Relaxed crystal structures

Ba2Cu2ThS5 (C2/m), relaxed in r2SCAN+rVV10:
{"group": "C2/m", "cell": {"a": 13.567, "b": 4.107, "c": 9.383, "beta": 115.63}, "sites": [["Ba", "4i", 0.1763, 0, 0.6919], ["Cu", "4i", 0.4471, 0, 0.7016], ["Th", "2a", 0, 0, 0], ["S", "2d", 0, 0.5, 0.5], ["S", "4i", 0.1462, 0, 0.3146], ["S", "4i", 0.3851, 0, 0.0686]]}

Ba3ThTe7 (Imm2), relaxed in r2SCAN+rVV10:
{"group": "Imm2", "cell": {"a": 6.263, "b": 13.272, "c": 10.156}, "sites": [["Ba", "2a", 0, 0, 0], ["Ba", "4d", 0, 0.2609, 0.2886], ["Th", "2b", 0, 0.5, 0.9027], ["Te", "2a", 0, 0, 0.3457], ["Te", "4c", 0.2785, 0, 0.6935], ["Te", "4d", 0, 0.2639, 0.9449], ["Te", "4d", 0, 0.396, 0.6103]]}

Ba2ThSe4 (Pbam), relaxed in r2SCAN+rVV10:
{"group": "Pbam", "cell": {"a": 8.053, "b": 12.983, "c": 4.535}, "sites": [["Ba", "4g", 0.0835, 0.3183, 0], ["Th", "2b", 0, 0, 0.5], ["Se", "4g", 0.2245, 0.0504, 0], ["Se", "4h", 0.134, 0.7964, 0.5]]}

Ba2SrThTe7 (Imm2), relaxed in r2SCAN+rVV10:
{"group": "Imm2", "cell": {"a": 6.218, "b": 13.187, "c": 10.028}, "sites": [["Ba", "4d", 0, 0.2606, 0], ["Sr", "2a", 0, 0, 0.2867], ["Th", "2b", 0, 0.5, 0.3846], ["Te", "2a", 0, 0, 0.9483], ["Te", "4c", 0.2759, 0, 0.5891], ["Te", "4d", 0, 0.2614, 0.3436], ["Te", "4d", 0, 0.3957, 0.6801]]}

BaTh2S5 (P21/c), relaxed in r2SCAN+rVV10:
{"group": "P2_1/c", "cell": {"a": 8.628, "b": 7.648, "c": 12.095, "beta": 90.34}, "sites": [["Ba", "4e", 0.0093, 0.0509, 0.3319], ["Th", "4e", 0.252, 0.5695, 0.491], ["Th", "4e", 0.4983, 0.5213, 0.1784], ["S", "4e", 0.0374, 0.1764, 0.0778], ["S", "4e", 0.2725, 0.6913, 0.7165], ["S", "4e", 0.2831, 0.1658, 0.812], ["S", "4e", 0.2882, 0.5474, 0.9981], ["S", "4e", 0.4593, 0.1608, 0.1003]]}

Li2Ba2ThS5 (C2/m), relaxed in r2SCAN+rVV10:
{"group": "C2/m", "cell": {"a": 13.655, "b": 4.226, "c": 9.674, "beta": 117.62}, "sites": [["Li", "4i", 0.4289, 0, 0.6738], ["Ba", "4i", 0.172, 0, 0.705], ["Th", "2a", 0, 0, 0], ["S", "2d", 0, 0.5, 0.5], ["S", "4i", 0.1552, 0, 0.3075], ["S", "4i", 0.391, 0, 0.0664]]}

Ba3ThSe7 (Imm2), relaxed in r2SCAN+rVV10:
{"group": "Imm2", "cell": {"a": 5.825, "b": 12.484, "c": 9.534}, "sites": [["Ba", "2a", 0, 0, 0], ["Ba", "4d", 0, 0.2605, 0.2917], ["Th", "2b", 0, 0.5, 0.9072], ["Se", "2a", 0, 0, 0.3493], ["Se", "4c", 0.2955, 0, 0.699], ["Se", "4d", 0, 0.2664, 0.9479], ["Se", "4d", 0, 0.4046, 0.6113]]}

Ba2Cu2ThSe5 (C2/m), relaxed in r2SCAN+rVV10:
{"group": "C2/m", "cell": {"a": 14.08, "b": 4.255, "c": 9.734, "beta": 115.63}, "sites": [["Ba", "4i", 0.1753, 0, 0.6928], ["Cu", "4i", 0.4482, 0, 0.7084], ["Th", "2a", 0, 0, 0], ["Se", "2d", 0, 0.5, 0.5], ["Se", "4i", 0.149, 0, 0.3165], ["Se", "4i", 0.3807, 0, 0.0652]]}

Ba2ThS4 (Pbam), relaxed in r2SCAN+rVV10:
{"group": "Pbam", "cell": {"a": 7.735, "b": 12.55, "c": 4.379}, "sites": [["Ba", "4g", 0.0788, 0.3186, 0], ["Th", "2b", 0, 0, 0.5], ["S", "4g", 0.2219, 0.0494, 0], ["S", "4h", 0.1364, 0.7992, 0.5]]}
